Relaxed structures from a DFT study of interstitial H near the interface of pseudomorphic Si0.5Ge0.5 on Si(001)

They can include metastable forms and reference structures, such as a clean host or a free molecule. Learned potentials proposed many of the starting structures, and made any amorphous part.

A periodic cell (Ge60HSi180, charge +1), relaxed in HSE06:
241
Lattice="12.174 0 0 0 12.174 0 0 0 33.1968" pbc="T T T"
Ge 7.904 0.596 0.679
Si 11.584 1.82 0.662
Si 3.038 3.023 0.722
Si 6.665 4.269 0.659
Ge 10.335 5.475 0.653
Ge 1.827 6.662 0.698
Si 5.461 7.97 0.676
Ge 9.111 9.164 0.693
Ge 0.622 10.309 0.688
Si 4.263 11.572 0.715
Ge 6.07 6.115 2.039
Ge 0.014 0.021 2.096
Si 3.645 1.207 2.096
Ge 7.245 2.456 2.093
Ge 10.984 3.63 2.083
Si 2.409 4.815 2.103
Ge 9.78 7.318 2.12
Si 1.212 8.484 2.101
Si 4.889 9.765 2.084
Si 8.472 10.964 2.115
Si 1.855 0.614 3.493
Si 5.436 1.791 3.496
Ge 9.116 3.047 3.511
Si 0.611 4.268 3.499
Ge 4.226 5.484 3.487
Ge 7.891 6.735 3.517
Si 11.631 7.876 3.509
Ge 3.045 9.125 3.473
Si 6.677 10.363 3.5
Ge 10.31 11.557 3.498
Si 6.078 0.007 4.878
Ge 1.192 2.428 4.914
Ge 4.878 3.624 4.918
Si 0.019 6.066 4.882
Si 3.643 7.308 4.896
Si 7.28 8.569 4.887
Ge 10.98 9.698 4.893
Si 2.427 10.973 4.852
Ge 9.711 1.215 4.978
Ge 8.494 4.88 4.956
Si 4.251 11.522 6.195
Si 7.841 0.607 6.323
Si 3.011 3.133 6.307
Si 6.681 4.239 6.349
Ge 10.39 5.484 6.343
Ge 1.839 6.668 6.305
Ge 5.471 7.914 6.284
Ge 9.115 9.086 6.315
Ge 0.629 10.414 6.324
Si 11.558 1.82 6.371
Ge 3.321 1.114 7.492
Si 7.315 2.438 7.689
Si 11.001 3.637 7.72
Ge 1.191 8.525 7.734
Ge 4.84 9.779 7.712
Ge 8.541 10.982 7.718
Si 12.13 0.027 7.771
Si 2.457 4.872 7.762
Ge 6.087 6.068 7.754
Si 9.718 7.283 7.758
H 4.608 1.232 8.564
Ge 9.156 3.031 9.094
Si 4.251 5.461 9.148
Si 7.925 6.704 9.127
Si 10.356 11.541 9.149
Si 1.732 0.601 9.192
Ge 0.627 4.25 9.163
Ge 11.521 7.907 9.185
Ge 3.023 9.148 9.179
Ge 6.7 10.376 9.15
Si 5.755 1.958 9.354
Ge 8.524 4.886 10.526
Si 2.412 10.994 10.54
Ge 9.753 1.186 10.562
Si 1.268 2.437 10.581
Si 4.829 3.702 10.588
Si 0.039 6.087 10.571
Ge 3.663 7.269 10.592
Ge 7.318 8.506 10.572
Si 10.919 9.757 10.561
Ge 6.177 0.027 10.664
Ge 0.591 10.371 11.946
Ge 11.615 1.811 11.987
Si 3.052 3.047 11.981
Ge 6.692 4.244 11.988
Ge 10.381 5.5 11.959
Si 1.824 6.64 11.976
Si 5.497 7.891 11.976
Si 9.132 9.191 11.969
Ge 4.215 11.618 11.968
Si 7.994 0.62 12.071
Ge 1.225 8.489 13.35
Si 3.655 1.267 13.377
Si 7.345 2.431 13.403
Ge 10.965 3.661 13.423
Si 2.437 4.855 13.375
Ge 6.064 6.097 13.437
Ge 9.698 7.349 13.376
Ge 4.893 9.733 13.351
Si 8.591 10.97 13.395
Si 12.17 12.156 13.401
Ge 1.834 0.621 14.762
Ge 5.491 1.838 14.795
Si 9.111 3.072 14.799
Si 0.644 4.279 14.774
Si 4.216 5.455 14.806
Si 7.919 6.674 14.809
Ge 11.549 7.954 14.816
Ge 3.07 9.08 14.805
Ge 6.742 10.384 14.784
Si 10.38 11.559 14.785
Si 6.091 0.008 16.211
Ge 9.733 1.223 16.176
Ge 1.226 2.473 16.208
Si 4.871 3.679 16.191
Si 8.523 4.872 16.183
Ge 0.017 6.074 16.206
Si 3.661 7.252 16.209
Ge 7.322 8.501 16.21
Si 10.958 9.788 16.211
Ge 2.451 10.953 16.216
Si 6.698 4.275 17.548
Si 7.896 0.605 17.579
Si 11.561 1.837 17.591
Si 3.086 3.061 17.585
Si 10.328 5.463 17.573
Si 1.854 6.7 17.596
Si 5.46 7.894 17.579
Si 9.163 9.148 17.586
Si 0.592 10.357 17.59
Si 4.296 11.573 17.59
Si 0 0.012 18.942
Si 3.669 1.225 18.937
Si 7.301 2.447 18.919
Si 10.948 3.656 18.944
Si 2.451 4.872 18.948
Si 6.094 6.083 18.935
Si 9.753 7.305 18.927
Si 1.22 8.528 18.937
Si 4.874 9.732 18.934
Si 8.522 10.962 18.939
Si 1.834 0.617 20.289
Si 5.488 1.836 20.295
Si 9.122 3.046 20.293
Si 0.612 4.264 20.29
Si 4.273 5.48 20.303
Si 7.921 6.702 20.285
Si 11.573 7.908 20.294
Si 3.045 9.14 20.293
Si 6.699 10.341 20.293
Si 10.346 11.574 20.296
Si 6.091 0.001 21.645
Si 1.219 2.438 21.648
Si 8.523 4.875 21.648
Si 3.657 7.311 21.649
Si 10.957 9.74 21.645
Si 2.437 10.965 21.649
Si 9.735 1.222 21.653
Si 4.876 3.655 21.659
Si 0.007 6.086 21.653
Si 7.31 8.52 21.652
Si 7.912 0.607 23.009
Si 11.565 1.83 23.005
Si 3.044 3.047 23.007
Si 6.701 4.266 23.011
Si 10.351 5.479 23.006
Si 1.831 6.699 23.007
Si 5.482 7.916 23.007
Si 9.135 9.131 23.007
Si 0.608 10.352 23.003
Si 4.264 11.571 23.004
Si 12.171 0.003 24.362
Si 3.652 1.221 24.362
Si 7.307 2.436 24.364
Si 10.958 3.655 24.365
Si 2.436 4.872 24.364
Si 6.088 6.09 24.367
Si 9.742 7.304 24.364
Si 1.217 8.526 24.361
Si 4.871 9.743 24.36
Si 8.522 10.956 24.364
Si 1.825 0.614 25.717
Si 5.478 1.828 25.718
Si 9.133 3.042 25.722
Si 0.609 4.267 25.721
Si 4.261 5.478 25.721
Si 7.916 6.696 25.722
Si 11.566 7.917 25.722
Si 3.043 9.134 25.715
Si 6.695 10.347 25.72
Si 10.346 11.567 25.722
Si 6.085 0 27.074
Si 9.739 1.217 27.081
Si 1.218 2.441 27.076
Si 4.871 3.651 27.078
Si 8.521 4.867 27.08
Si 12.173 6.091 27.081
Si 3.648 7.306 27.072
Si 7.303 8.521 27.077
Si 10.954 9.742 27.081
Si 2.434 10.961 27.071
Si 7.907 0.609 28.433
Si 11.568 1.827 28.434
Si 3.044 3.047 28.434
Si 6.695 4.256 28.437
Si 10.346 5.478 28.436
Si 1.825 6.702 28.436
Si 5.473 7.908 28.427
Si 9.124 9.133 28.437
Si 0.611 10.354 28.429
Si 4.258 11.567 28.43
Si 0.011 0.005 29.792
Si 3.648 1.219 29.789
Si 7.296 2.428 29.798
Si 10.957 3.65 29.792
Si 2.438 4.875 29.791
Si 6.077 6.082 29.788
Si 9.727 7.303 29.791
Si 1.216 8.533 29.789
Si 4.865 9.735 29.778
Si 8.515 10.962 29.794
Si 9.127 3.037 31.146
Si 0.617 4.252 31.143
Si 7.895 6.697 31.146
Si 11.558 7.919 31.134
Si 3.047 9.134 31.146
Si 6.681 10.349 31.141
Si 10.353 11.574 31.137
Si 1.835 0.606 31.161
Si 5.462 1.828 31.157
Si 4.258 5.48 31.16
Si 9.763 1.221 32.504
Si 1.233 2.435 32.521
Si 4.84 3.648 32.526
Si 8.478 4.854 32.489
Si 0 6.087 32.468
Si 3.666 7.319 32.509
Si 7.274 8.524 32.499
Si 10.95 9.747 32.483
Si 2.47 10.957 32.516
Si 6.051 12.164 32.502

A periodic cell (Ge60HSi180, charge +1), relaxed in HSE06:
241
Lattice="12.174 0 0 0 12.174 0 0 0 33.1968" pbc="T T T"
Ge 7.912 0.596 0.678
Si 11.597 1.819 0.662
Si 3.047 3.023 0.721
Si 6.675 4.27 0.658
Ge 10.348 5.475 0.655
Ge 1.836 6.672 0.707
Si 5.465 7.97 0.675
Ge 9.12 9.173 0.684
Ge 0.635 10.309 0.687
Si 4.272 11.573 0.715
Ge 6.076 6.114 2.038
Ge 0.038 0.022 2.095
Si 3.654 1.207 2.097
Ge 7.253 2.455 2.091
Ge 11.007 3.631 2.083
Si 2.415 4.816 2.099
Ge 9.802 7.332 2.106
Si 1.234 8.499 2.115
Si 4.895 9.765 2.084
Si 8.48 10.965 2.117
Si 1.872 0.615 3.504
Si 5.447 1.792 3.496
Ge 9.133 3.046 3.499
Si 0.631 4.261 3.511
Ge 4.23 5.481 3.485
Ge 7.908 6.759 3.491
Si 11.644 7.884 3.509
Ge 3.062 9.151 3.499
Si 6.682 10.36 3.498
Ge 10.331 11.55 3.486
Ge 1.233 2.429 4.929
Ge 4.86 3.615 4.92
Ge 8.533 4.908 4.915
Si 0.035 6.071 4.876
Si 3.649 7.306 4.892
Si 7.286 8.567 4.89
Ge 10.999 9.703 4.9
Si 2.467 11.005 4.894
Si 6.067 12.171 4.874
Ge 9.754 1.217 4.963
Si 7.872 0.554 6.273
Si 6.697 4.288 6.277
Ge 10.409 5.489 6.338
Ge 1.848 6.667 6.306
Ge 5.475 7.897 6.282
Ge 9.124 9.086 6.313
Ge 0.648 10.422 6.33
Si 4.272 11.579 6.266
Si 11.591 1.817 6.371
Si 3.039 3.076 6.357
Si 7.561 2.509 7.478
Ge 3.6 1.196 7.706
Si 11.044 3.645 7.71
Si 2.471 4.862 7.745
Ge 1.2 8.525 7.735
Ge 4.842 9.765 7.698
Ge 8.556 10.973 7.733
Si 12.171 0.036 7.781
Ge 6.092 6.054 7.762
Si 9.726 7.282 7.755
H 6.396 2.396 8.566
Ge 9.214 3.041 9.098
Si 4.245 5.443 9.15
Si 7.93 6.701 9.122
Ge 6.692 10.353 9.141
Si 10.383 11.541 9.144
Si 1.792 0.613 9.174
Ge 0.654 4.251 9.167
Ge 11.527 7.904 9.183
Ge 3.028 9.148 9.184
Si 5.189 1.764 9.377
Ge 8.504 4.879 10.519
Si 2.392 10.992 10.542
Ge 9.736 1.167 10.556
Si 1.254 2.417 10.583
Si 4.766 3.686 10.621
Si 0.031 6.08 10.569
Ge 3.657 7.26 10.588
Ge 7.312 8.495 10.573
Si 10.911 9.749 10.56
Ge 6.113 12.169 10.638
Ge 0.577 10.364 11.946
Si 7.941 0.628 12.033
Ge 11.593 1.806 11.984
Si 2.997 3.055 12.019
Ge 6.666 4.213 11.971
Ge 10.366 5.491 11.954
Si 1.814 6.636 11.977
Si 5.487 7.88 11.975
Si 9.122 9.186 11.965
Ge 4.183 11.583 11.99
Ge 1.212 8.483 13.349
Si 3.636 1.258 13.379
Si 7.325 2.422 13.4
Ge 10.948 3.656 13.422
Si 2.406 4.864 13.402
Ge 6.052 6.077 13.423
Ge 9.684 7.343 13.372
Ge 4.879 9.709 13.367
Si 8.56 10.978 13.367
Si 12.152 12.151 13.398
Ge 1.816 0.613 14.764
Ge 5.473 1.83 14.796
Si 9.094 3.064 14.795
Si 0.616 4.278 14.788
Si 4.206 5.45 14.809
Si 7.903 6.663 14.801
Ge 11.535 7.947 14.814
Ge 3.051 9.068 14.814
Ge 6.732 10.379 14.781
Si 10.352 11.558 14.77
Si 6.079 0.001 16.21
Ge 9.718 1.217 16.172
Ge 1.211 2.467 16.209
Si 4.858 3.673 16.192
Si 8.508 4.865 16.179
Ge 12.171 6.074 16.215
Si 3.649 7.243 16.215
Ge 7.311 8.493 16.204
Si 10.937 9.787 16.199
Ge 2.435 10.947 16.218
Si 6.686 4.27 17.548
Si 7.883 0.6 17.578
Si 11.546 1.831 17.591
Si 3.072 3.056 17.585
Si 10.309 5.458 17.576
Si 1.841 6.693 17.599
Si 5.45 7.891 17.579
Si 9.151 9.141 17.582
Si 0.572 10.352 17.585
Si 4.283 11.568 17.589
Si 12.162 0.006 18.941
Si 3.659 1.221 18.937
Si 7.291 2.443 18.919
Si 10.936 3.65 18.944
Si 2.44 4.866 18.95
Si 6.084 6.08 18.934
Si 9.74 7.302 18.929
Si 1.207 8.525 18.934
Si 4.864 9.729 18.934
Si 8.511 10.956 18.936
Si 1.824 0.612 20.287
Si 5.479 1.832 20.294
Si 9.112 3.041 20.294
Si 0.601 4.258 20.29
Si 4.264 5.477 20.302
Si 7.911 6.699 20.287
Si 11.563 7.903 20.293
Si 3.034 9.137 20.291
Si 6.69 10.338 20.293
Si 10.336 11.568 20.295
Si 1.212 2.434 21.648
Si 8.516 4.872 21.648
Si 3.649 7.309 21.648
Si 10.95 9.736 21.644
Si 2.43 10.962 21.649
Si 6.085 12.172 21.644
Si 9.727 1.218 21.653
Si 4.869 3.652 21.658
Si 0 6.082 21.653
Si 7.302 8.518 21.652
Si 7.906 0.604 23.009
Si 11.559 1.826 23.005
Si 3.038 3.044 23.006
Si 6.695 4.263 23.011
Si 10.345 5.476 23.006
Si 1.826 6.696 23.006
Si 5.475 7.914 23.007
Si 9.129 9.128 23.007
Si 0.602 10.349 23.002
Si 4.258 11.568 23.003
Si 12.168 0 24.362
Si 3.65 1.219 24.361
Si 7.304 2.434 24.364
Si 10.955 3.652 24.364
Si 2.434 4.871 24.363
Si 6.085 6.089 24.366
Si 9.739 7.302 24.364
Si 1.214 8.524 24.36
Si 4.868 9.742 24.36
Si 8.519 10.954 24.365
Si 1.823 0.612 25.716
Si 5.477 1.827 25.718
Si 9.131 3.041 25.722
Si 0.607 4.266 25.72
Si 4.26 5.477 25.721
Si 7.913 6.694 25.722
Si 11.564 7.915 25.721
Si 3.041 9.133 25.715
Si 6.693 10.345 25.719
Si 10.344 11.565 25.722
Si 6.086 0 27.073
Si 9.74 1.217 27.082
Si 1.219 2.441 27.074
Si 4.872 3.651 27.077
Si 8.522 4.866 27.08
Si -0.001 6.09 27.08
Si 3.648 7.305 27.071
Si 7.303 8.52 27.077
Si 10.954 9.741 27.08
Si 2.435 10.96 27.07
Si 7.909 0.608 28.433
Si 11.571 1.829 28.433
Si 3.046 3.047 28.433
Si 6.697 4.255 28.438
Si 10.348 5.478 28.437
Si 1.827 6.702 28.435
Si 5.475 7.906 28.427
Si 9.126 9.133 28.437
Si 0.613 10.354 28.428
Si 4.26 11.567 28.428
Si 0.016 0.006 29.789
Si 3.653 1.219 29.788
Si 7.301 2.428 29.799
Si 10.963 3.652 29.794
Si 2.443 4.875 29.79
Si 6.081 6.082 29.789
Si 9.732 7.304 29.791
Si 1.22 8.533 29.788
Si 4.87 9.735 29.776
Si 8.52 10.962 29.794
Si 9.134 3.037 31.147
Si 0.624 4.255 31.145
Si 7.9 6.697 31.148
Si 11.563 7.921 31.134
Si 3.053 9.134 31.144
Si 6.685 10.349 31.14
Si 10.36 11.577 31.134
Si 1.842 0.607 31.159
Si 5.467 1.828 31.157
Si 4.262 5.48 31.161
Si 9.773 1.222 32.506
Si 1.243 2.436 32.518
Si 4.848 3.648 32.526
Si 8.488 4.856 32.49
Si 0.011 6.093 32.471
Si 3.671 7.32 32.508
Si 7.28 8.525 32.499
Si 10.962 9.752 32.48
Si 2.48 10.959 32.514
Si 6.058 12.164 32.501

A periodic cell (Ge60HSi180, net moment 1 μB), relaxed in HSE06:
241
Lattice="12.174 0 0 0 12.174 0 0 0 33.1968" pbc="T T T"
Ge 10.319 5.476 0.646
Ge 7.897 0.596 0.685
Si 11.577 1.817 0.664
Si 3.032 3.019 0.725
Si 6.659 4.266 0.663
Ge 1.818 6.655 0.692
Si 5.455 7.967 0.68
Ge 9.105 9.162 0.698
Ge 0.615 10.308 0.691
Si 4.258 11.57 0.72
Ge 6.061 6.111 2.044
Ge 0.01 0.019 2.101
Si 3.637 1.204 2.1
Ge 7.235 2.454 2.101
Ge 10.963 3.633 2.07
Si 2.399 4.814 2.1
Ge 9.773 7.314 2.124
Si 1.204 8.474 2.093
Si 4.882 9.761 2.087
Si 8.467 10.962 2.122
Si 1.85 0.612 3.501
Si 5.428 1.788 3.505
Ge 9.11 3.043 3.516
Si 0.586 4.273 3.478
Ge 4.217 5.474 3.492
Ge 7.883 6.729 3.523
Si 11.626 7.875 3.509
Ge 3.03 9.12 3.465
Si 6.67 10.363 3.504
Ge 10.304 11.558 3.506
Si 6.073 0.004 4.888
Ge 1.173 2.444 4.893
Ge 4.861 3.616 4.934
Si 0.016 6.064 4.879
Si 3.638 7.306 4.893
Si 7.274 8.567 4.891
Ge 10.981 9.696 4.898
Si 2.431 10.965 4.854
Ge 9.706 1.215 4.992
Ge 8.485 4.873 4.964
Si 4.239 11.519 6.193
Si 7.831 0.615 6.333
Si 2.976 3.108 6.291
Ge 10.39 5.479 6.344
Ge 1.84 6.657 6.307
Ge 5.464 7.908 6.287
Ge 9.11 9.087 6.318
Ge 0.632 10.417 6.327
Si 11.567 1.817 6.37
Si 6.676 4.223 6.36
Ge 3.255 1.083 7.425
Si 7.321 2.438 7.72
Si 11.019 3.636 7.72
Ge 1.192 8.521 7.73
Ge 4.838 9.78 7.707
Ge 8.528 10.982 7.72
Si 12.134 0.026 7.777
Si 2.474 4.856 7.755
Ge 6.089 6.062 7.755
Si 9.719 7.281 7.758
H 4.565 1.452 8.528
Ge 9.173 3.032 9.089
Si 7.928 6.702 9.129
Si 10.349 11.539 9.144
Si 1.74 0.597 9.172
Ge 0.646 4.248 9.161
Si 4.261 5.449 9.155
Ge 11.524 7.905 9.185
Ge 3.023 9.148 9.178
Ge 6.69 10.376 9.156
Si 5.769 1.966 9.386
Ge 8.532 4.883 10.525
Si 2.418 11.002 10.536
Ge 9.755 1.185 10.56
Si 1.288 2.428 10.574
Si 4.869 3.709 10.61
Si 0.048 6.084 10.569
Ge 3.67 7.268 10.587
Ge 7.322 8.506 10.572
Si 10.92 9.758 10.557
Ge 6.184 0.035 10.663
Ge 0.598 10.372 11.938
Ge 11.627 1.81 11.976
Si 3.068 3.054 11.973
Ge 6.706 4.263 12.006
Ge 10.388 5.501 11.956
Si 1.834 6.64 11.974
Si 5.502 7.891 11.978
Si 9.137 9.192 11.969
Ge 4.225 11.618 11.962
Si 7.997 0.616 12.069
Ge 1.232 8.491 13.345
Ge 4.901 9.737 13.348
Si 3.664 1.27 13.368
Si 7.354 2.433 13.4
Ge 10.973 3.659 13.417
Si 2.448 4.854 13.373
Ge 9.705 7.351 13.376
Si 8.603 10.974 13.398
Si 0.004 12.157 13.396
Ge 6.08 6.111 13.453
Ge 1.843 0.622 14.755
Ge 5.498 1.841 14.792
Si 9.118 3.072 14.797
Si 0.652 4.28 14.77
Si 4.225 5.459 14.808
Si 7.931 6.686 14.821
Ge 11.557 7.956 14.814
Ge 3.078 9.081 14.802
Ge 6.752 10.387 14.782
Si 10.391 11.558 14.787
Si 6.099 0.01 16.208
Ge 9.741 1.224 16.174
Ge 1.233 2.473 16.203
Si 4.877 3.68 16.189
Si 8.53 4.873 16.181
Ge 0.024 6.075 16.203
Si 3.666 7.254 16.209
Ge 7.334 8.511 16.217
Si 10.968 9.789 16.212
Ge 2.458 10.955 16.213
Si 6.704 4.276 17.547
Si 7.902 0.607 17.577
Si 11.568 1.839 17.59
Si 3.091 3.062 17.583
Si 10.334 5.464 17.572
Si 1.859 6.702 17.596
Si 5.467 7.897 17.578
Si 9.173 9.154 17.591
Si 0.601 10.358 17.591
Si 4.303 11.574 17.587
Si 0.005 0.013 18.942
Si 3.674 1.226 18.936
Si 7.306 2.448 18.919
Si 10.953 3.657 18.943
Si 2.456 4.872 18.946
Si 6.099 6.084 18.933
Si 9.759 7.306 18.927
Si 1.226 8.529 18.938
Si 4.879 9.734 18.933
Si 8.528 10.966 18.942
Si 1.839 0.618 20.288
Si 5.492 1.837 20.294
Si 9.127 3.047 20.293
Si 0.616 4.265 20.29
Si 4.277 5.481 20.302
Si 7.926 6.703 20.285
Si 11.578 7.909 20.294
Si 3.05 9.14 20.294
Si 6.704 10.343 20.293
Si 10.352 11.577 20.298
Si 6.094 0.002 21.645
Si 1.222 2.439 21.648
Si 8.526 4.876 21.647
Si 3.66 7.311 21.649
Si 10.96 9.741 21.645
Si 2.439 10.965 21.649
Si 9.738 1.224 21.655
Si 4.879 3.655 21.658
Si 0.01 6.087 21.654
Si 7.313 8.521 21.651
Si 7.915 0.608 23.009
Si 11.568 1.832 23.006
Si 3.046 3.048 23.007
Si 6.703 4.266 23.011
Si 10.353 5.479 23.006
Si 1.834 6.7 23.008
Si 5.484 7.916 23.007
Si 9.137 9.131 23.007
Si 0.61 10.353 23.003
Si 4.266 11.571 23.004
Si 12.172 0.003 24.363
Si 3.653 1.221 24.362
Si 7.307 2.436 24.364
Si 10.959 3.655 24.366
Si 2.437 4.872 24.365
Si 6.088 6.09 24.367
Si 9.742 7.304 24.365
Si 1.217 8.526 24.361
Si 4.871 9.743 24.36
Si 8.522 10.955 24.364
Si 1.825 0.614 25.718
Si 5.478 1.828 25.718
Si 9.133 3.042 25.723
Si 0.609 4.267 25.722
Si 4.261 5.478 25.722
Si 7.915 6.695 25.723
Si 11.566 7.916 25.723
Si 3.043 9.135 25.715
Si 6.695 10.347 25.72
Si 10.346 11.566 25.722
Si 6.082 0 27.074
Si 9.736 1.215 27.081
Si 1.216 2.44 27.077
Si 4.869 3.651 27.078
Si 8.519 4.866 27.08
Si 12.171 6.091 27.082
Si 3.645 7.306 27.072
Si 7.3 8.52 27.077
Si 10.952 9.741 27.081
Si 2.432 10.961 27.072
Si 7.904 0.608 28.434
Si 11.565 1.825 28.434
Si 3.042 3.046 28.435
Si 6.693 4.255 28.439
Si 10.344 5.476 28.437
Si 1.823 6.701 28.438
Si 5.469 7.908 28.427
Si 9.122 9.132 28.437
Si 0.609 10.354 28.431
Si 4.256 11.567 28.431
Si 0.006 0.003 29.794
Si 3.644 1.217 29.791
Si 7.291 2.426 29.8
Si 10.952 3.646 29.792
Si 2.433 4.873 29.792
Si 6.07 6.082 29.787
Si 9.723 7.301 29.791
Si 1.213 8.532 29.791
Si 4.862 9.735 29.78
Si 8.511 10.96 29.795
Si 9.122 3.035 31.147
Si 0.611 4.247 31.142
Si 7.887 6.697 31.144
Si 11.553 7.917 31.135
Si 3.043 9.134 31.148
Si 6.676 10.348 31.144
Si 10.347 11.572 31.138
Si 1.831 0.604 31.163
Si 5.457 1.827 31.16
Si 4.253 5.479 31.162
Si 9.757 1.218 32.507
Si 1.227 2.433 32.523
Si 4.834 3.646 32.529
Si 8.465 4.854 32.484
Si 12.165 6.082 32.465
Si 3.661 7.318 32.51
Si 7.269 8.522 32.502
Si 10.944 9.744 32.485
Si 2.465 10.956 32.52
Si 6.046 12.162 32.505
